Relaxed crystal structures

Ca5SnS6 (P-3m1), relaxed in HSE06+D3:
{"group": "P-3m1", "cell": {"a": 3.977, "c": 19.613}, "sites": [["Sn", "1a", 0, 0, 0], ["Ca", "1b", 0, 0, 0.5], ["Ca", "2d", "1/3", "2/3", 0.8292], ["Ca", "2d", "1/3", "2/3", 0.3354], ["S", "2c", 0, 0, 0.2531], ["S", "2d", "1/3", "2/3", 0.0889], ["S", "2d", "1/3", "2/3", 0.5823]]}

Ca5SnTe6 (P-3m1), relaxed in HSE06+D3:
{"group": "P-3m1", "cell": {"a": 4.419, "c": 21.704}, "sites": [["Sn", "1a", 0, 0, 0], ["Ca", "1b", 0, 0, 0.5], ["Ca", "2d", "1/3", "2/3", 0.8317], ["Ca", "2d", "1/3", "2/3", 0.334], ["Te", "2c", 0, 0, 0.251], ["Te", "2d", "1/3", "2/3", 0.0845], ["Te", "2d", "1/3", "2/3", 0.583]]}

LiBC (P63/mmc), relaxed in HSE06+D3:
{"group": "P6_3/mmc", "cell": {"a": 2.712, "c": 6.798}, "sites": [["Li", "2a", 0, 0, 0], ["B", "2c", "1/3", "2/3", 0.25], ["C", "2d", "1/3", "2/3", 0.75]]}

NaLi3B4C4 (P-3m1), relaxed in HSE06+D3:
{"group": "P-3m1", "cell": {"a": 2.728, "c": 14.288}, "sites": [["Na", "1a", 0, 0, 0], ["Li", "1b", 0, 0, 0.5], ["Li", "2c", 0, 0, 0.2622], ["B", "2d", "1/3", "2/3", 0.144], ["C", "2d", "1/3", "2/3", 0.8563], ["C", "2d", "1/3", "2/3", 0.3813], ["B", "2d", "1/3", "2/3", 0.6187]]}

Na3LiBe4Sb4 (P-3m1), relaxed in HSE06+D3:
{"group": "P-3m1", "cell": {"a": 4.08, "c": 16.312}, "sites": [["Li", "1a", 0, 0, 0], ["Na", "1b", 0, 0, 0.5], ["Na", "2c", 0, 0, 0.2316], ["Be", "2d", "1/3", "2/3", 0.0626], ["Sb", "2d", "1/3", "2/3", 0.8954], ["Sb", "2d", "1/3", "2/3", 0.3654], ["Be", "2d", "1/3", "2/3", 0.6353]]}

Ca2SnTe3 (P-3m1), relaxed in HSE06+D3:
{"group": "P-3m1", "cell": {"a": 4.42, "c": 21.715}, "sites": [["Te", "1a", 0, 0, 0], ["Te", "1b", 0, 0, 0.5], ["Sn", "2d", "1/3", "2/3", 0.083], ["Te", "2d", "1/3", "2/3", 0.8328], ["Ca", "2c", 0, 0, 0.2513], ["Te", "2d", "1/3", "2/3", 0.3341], ["Ca", "2d", "1/3", "2/3", 0.583]]}

Ca2MgSn3Te6 (P-3m1), relaxed in HSE06+D3:
{"group": "P-3m1", "cell": {"a": 4.374, "c": 21.565}, "sites": [["Sn", "1a", 0, 0, 0], ["Mg", "1b", 0, 0, 0.5], ["Ca", "2d", "1/3", "2/3", 0.8291], ["Sn", "2d", "1/3", "2/3", 0.3413], ["Te", "2c", 0, 0, 0.2559], ["Te", "2d", "1/3", "2/3", 0.0859], ["Te", "2d", "1/3", "2/3", 0.5724]]}

SrCa2Sn3Te6 (P-3m1), relaxed in HSE06+D3:
{"group": "P-3m1", "cell": {"a": 4.462, "c": 22.02}, "sites": [["Sn", "1a", 0, 0, 0], ["Sr", "1b", 0, 0, 0.5], ["Ca", "2d", "1/3", "2/3", 0.8361], ["Sn", "2d", "1/3", "2/3", 0.3279], ["Te", "2c", 0, 0, 0.2454], ["Te", "2d", "1/3", "2/3", 0.0822], ["Te", "2d", "1/3", "2/3", 0.5902]]}

Ca3Sn2GeTe6 (P-3m1), relaxed in HSE06+D3:
{"group": "P-3m1", "cell": {"a": 4.371, "c": 21.709}, "sites": [["Ge", "1a", 0, 0, 0], ["Ca", "1b", 0, 0, 0.5], ["Ca", "2d", "1/3", "2/3", 0.8399], ["Sn", "2d", "1/3", "2/3", 0.33], ["Te", "2c", 0, 0, 0.2446], ["Te", "2d", "1/3", "2/3", 0.0747], ["Te", "2d", "1/3", "2/3", 0.5846]]}

CaSnTe2 (P-3m1), relaxed in HSE06+D3:
{"group": "P-3m1", "cell": {"a": 4.412, "c": 22.064}, "sites": [["Sn", "1a", 0, 0, 0], ["Ca", "1b", 0, 0, 0.5], ["Ca", "2d", "1/3", "2/3", 0.8343], ["Sn", "2d", "1/3", "2/3", 0.6656], ["Te", "2c", 0, 0, 0.2493], ["Te", "2d", "1/3", "2/3", 0.0833], ["Te", "2d", "1/3", "2/3", 0.4176]]}

CaSnTe2 (P4/mmm), relaxed in HSE06+D3:
{"group": "P4/mmm", "cell": {"a": 4.417, "c": 6.259}, "sites": [["Ca", "1a", 0, 0, 0], ["Sn", "1d", 0.5, 0.5, 0.5], ["Te", "1b", 0, 0, 0.5], ["Te", "1c", 0.5, 0.5, 0]]}

CaSnTe2 (Cmcm), relaxed in HSE06+D3:
{"group": "Cmcm", "cell": {"a": 4.366, "b": 24.747, "c": 4.46}, "sites": [["Te", "4c", 0, 0.0653, 0.25], ["Ca", "4c", 0, 0.1876, 0.25], ["Te", "4c", 0, 0.315, 0.25], ["Sn", "4c", 0, 0.4375, 0.25]]}

CaSnTe2 (P4/nmm), relaxed in HSE06+D3:
{"group": "P4/nmm", "origin": 2, "cell": {"a": 4.412, "c": 12.563}, "sites": [["Ca", "2c", 0.25, 0.25, 0.1242], ["Sn", "2c", 0.25, 0.25, 0.6236], ["Te", "2c", 0.25, 0.25, 0.3746], ["Te", "2c", 0.25, 0.25, 0.8741]]}
